Relaxed structures: P63mc InN(10-10) on P4/nmm SmSF(001)

3 cells of InN(10-10) on 4 of SmSF(001), with [0001] along [110]; the film is strained by +3.0% and −4.5% in the plane and +0.5% along its normal. The learned potential PET-MAD placed the film on the substrate, for up to three pairs of terminations. DFT then relaxed up to 6 Å on each side of the interface, with the rest of the substrate held and the rest of the film rigid, and the same atoms of each slab alone.

The interface (24 F, 48 In, 48 N, 24 S and 24 Sm atoms), relaxed in r2SCAN+rVV10:
168
Lattice="3.8662 3.8662 0 -7.7325 7.7325 0 0 0 57.6" pbc="T T F"
S -1.927 3.867 6.946
S 1.939 3.867 6.946
S -5.793 7.733 6.946
S -1.927 7.734 6.946
Sm 0.008 1.929 7.876
Sm -3.858 5.796 7.876
Sm 0.008 5.796 7.876
Sm -3.858 9.662 7.876
F -1.929 1.933 9.381
F -3.859 3.866 9.381
F 0.008 3.866 9.381
F -5.796 5.8 9.381
F -1.929 5.8 9.381
F -7.725 7.732 9.381
F -3.859 7.732 9.381
F -5.796 9.666 9.381
Sm -1.935 3.866 10.904
Sm 1.931 3.866 10.904
Sm -5.801 7.733 10.904
Sm -1.935 7.733 10.904
S 0 1.933 11.709
S -3.866 5.799 11.709
S 0 5.799 11.709
S -3.866 9.666 11.709
S -1.933 3.866 13.728
S 1.933 3.866 13.728
S -5.799 7.732 13.728
S -1.933 7.733 13.728
Sm 0 1.933 14.586
Sm -3.866 5.799 14.586
Sm 0 5.799 14.586
Sm -3.866 9.666 14.586
F 0 0 16.145
F -1.933 1.933 16.145
F 1.933 1.933 16.145
F -3.866 3.866 16.145
F 0 3.866 16.145
F -5.799 5.799 16.145
F -1.933 5.799 16.145
F -3.866 7.732 16.145
Sm -1.933 3.866 17.704
Sm 1.933 3.866 17.704
Sm -5.799 7.732 17.704
Sm -1.933 7.733 17.704
S 0 1.933 18.562
S -3.866 5.799 18.562
S 0 5.799 18.562
S -3.866 9.666 18.562
S -1.933 3.866 20.581
S 1.933 3.866 20.581
S -5.799 7.732 20.581
S -1.933 7.733 20.581
Sm -3.865 5.802 21.382
Sm 0 1.933 21.454
Sm 0.035 5.766 21.464
Sm -3.897 9.697 21.465
F -1.905 2.012 22.949
F -0.073 3.838 22.954
F -3.889 3.92 23.044
F -5.744 5.775 23.044
F -1.981 5.827 23.044
F -3.836 7.684 23.043
F -7.65 7.757 22.95
F -5.824 9.59 22.955
Sm -1.892 3.832 24.312
Sm -5.835 7.774 24.316
Sm -1.921 7.743 24.68
S -0.015 5.821 25.426
S -3.842 9.647 25.427
S -3.843 5.823 25.535
S -0.019 1.908 25.917
Sm 1.91 3.835 26.384
N -1.826 7.833 27.9
In -4.195 5.464 27.989
N 0.926 5.097 28.234
N -4.562 10.586 28.234
In -1.553 2.821 28.343
In -6.838 8.106 28.344
In -0.89 6.17 28.858
In -3.489 8.77 28.859
N -2.428 4.638 28.98
N -5.022 7.231 28.982
N 0.151 2.077 29.357
In 1.655 3.582 29.533
In -2.874 4.251 31.108
N -0.524 6.576 31.055
In -5.407 6.784 31.108
N -3.082 9.134 31.055
In -0.274 1.651 31.414
N 2.087 4.013 31.528
In -2.186 7.472 32.13
N -1.2 3.414 32.197
In 0.297 4.962 32.222
N -3.722 5.936 32.156
N -6.244 8.458 32.197
In -4.696 9.955 32.222
In -1.554 2.948 34.265
N 0.789 5.291 34.272
In -4.131 5.525 34.265
N -1.788 7.869 34.272
In -6.709 8.103 34.265
N -4.366 10.446 34.272
N 0.145 2.07 35.271
In 1.669 3.592 35.277
N -2.433 4.647 35.271
In -0.909 6.169 35.277
N -5.01 7.225 35.271
In -3.486 8.747 35.277
In -0.265 1.659 37.347
In -2.843 4.236 37.347
In -5.42 6.814 37.347
N 2.078 4.002 37.354
N -0.499 6.58 37.354
N -3.077 9.157 37.354
N -1.144 3.358 38.353
In 0.38 4.881 38.359
N -3.721 5.936 38.353
In -2.198 7.458 38.359
N -6.299 8.514 38.353
In -4.775 10.036 38.359
In -1.554 2.948 40.43
N 0.789 5.291 40.436
In -4.131 5.525 40.43
N -1.788 7.869 40.436
In -6.709 8.103 40.43
N -4.366 10.446 40.436
N 0.145 2.07 41.435
In 1.669 3.592 41.441
N -2.433 4.647 41.435
In -0.909 6.169 41.441
N -5.01 7.225 41.435
In -3.486 8.747 41.441
In -0.265 1.659 43.512
N 2.078 4.002 43.518
In -2.843 4.236 43.512
N -0.499 6.58 43.518
In -5.42 6.814 43.512
N -3.077 9.157 43.518
N -1.144 3.358 44.517
In 0.38 4.881 44.524
N -3.721 5.936 44.517
In -2.198 7.458 44.524
N -6.299 8.514 44.517
In -4.775 10.036 44.524
In -1.542 2.956 46.602
N 0.799 5.296 46.6
In -4.119 5.534 46.602
N -1.778 7.873 46.6
In -6.697 8.111 46.602
N -4.356 10.451 46.6
In 1.663 3.581 47.55
In -0.915 6.159 47.55
In -3.492 8.736 47.55
N 0.144 2.063 47.599
N -2.434 4.641 47.599
N -5.011 7.218 47.599
In -0.248 1.67 49.738
N 2.105 4.019 49.667
In -2.825 4.248 49.738
N -0.473 6.596 49.667
In -5.403 6.825 49.738
N -3.05 9.174 49.667
In 0.282 4.772 50.419
In -2.296 7.35 50.419
In -4.873 9.927 50.419
N -1.155 3.34 50.669
N -3.732 5.918 50.669
N -6.31 8.495 50.669

The strained slab of P63mc InN(10-10) alone (48 In and 48 N atoms), relaxed in r2SCAN+rVV10:
96
Lattice="3.8662 3.8662 0 -7.7325 7.7325 0 0 0 35.84" pbc="T T F"
N 0.797 5.316 6.652
N -1.78 7.893 6.652
N -4.358 10.471 6.652
In -1.627 2.891 6.873
In -4.204 5.468 6.873
In -6.782 8.046 6.873
In 1.708 3.648 7.577
In -0.87 6.226 7.577
In -3.447 8.803 7.577
N 0.192 2.133 7.65
N -2.385 4.71 7.65
N -4.963 7.288 7.65
N 2.099 4.042 9.72
N -0.478 6.62 9.72
N -3.056 9.197 9.72
In -0.248 1.695 9.757
In -2.826 4.272 9.757
In -5.403 6.849 9.757
N -1.112 3.408 10.716
In 0.415 4.935 10.71
N -3.69 5.986 10.716
In -2.163 7.513 10.71
N -6.267 8.563 10.716
In -4.74 10.09 10.71
In -1.53 2.994 12.791
N 0.813 5.337 12.797
In -4.108 5.571 12.791
N -1.764 7.915 12.797
In -6.685 8.149 12.791
N -4.342 10.492 12.797
N 0.169 2.116 13.796
In 1.692 3.638 13.803
N -2.409 4.693 13.796
In -0.885 6.215 13.803
N -4.986 7.271 13.796
In -3.463 8.793 13.803
In -0.241 1.705 15.873
N 2.102 4.048 15.88
In -2.819 4.282 15.873
N -0.476 6.626 15.88
In -5.396 6.86 15.873
N -3.053 9.203 15.88
N -1.12 3.404 16.878
In 0.404 4.927 16.885
N -3.698 5.982 16.878
In -2.174 7.504 16.885
N -6.275 8.559 16.878
In -4.751 10.082 16.885
In -1.53 2.994 18.955
N 0.813 5.337 18.962
In -4.108 5.571 18.955
N -1.764 7.915 18.962
In -6.685 8.149 18.955
N -4.342 10.492 18.962
N 0.169 2.116 19.96
In 1.692 3.638 19.967
N -2.409 4.693 19.96
In -0.885 6.215 19.967
N -4.986 7.271 19.96
In -3.463 8.793 19.967
In -0.241 1.705 22.037
N 2.102 4.048 22.044
In -2.819 4.282 22.037
N -0.476 6.626 22.044
In -5.396 6.86 22.037
N -3.053 9.203 22.044
N -1.12 3.404 23.043
In 0.404 4.927 23.049
N -3.698 5.982 23.043
In -2.174 7.504 23.049
N -6.275 8.559 23.043
In -4.751 10.082 23.049
In -1.518 3.002 25.128
N 0.823 5.342 25.125
In -4.096 5.58 25.128
N -1.755 7.919 25.125
In -6.673 8.157 25.128
N -4.332 10.497 25.125
N 0.168 2.109 26.124
In 1.686 3.627 26.075
N -2.41 4.687 26.124
In -0.891 6.205 26.075
N -4.987 7.264 26.124
In -3.469 8.782 26.075
N 2.129 4.065 28.192
N -0.449 6.642 28.192
N -3.026 9.22 28.192
In -0.224 1.716 28.264
In -2.801 4.293 28.264
In -5.379 6.871 28.264
In 0.306 4.818 28.945
In -2.272 7.396 28.945
In -4.849 9.973 28.945
N -1.131 3.386 29.194
N -3.709 5.964 29.194
N -6.286 8.541 29.194
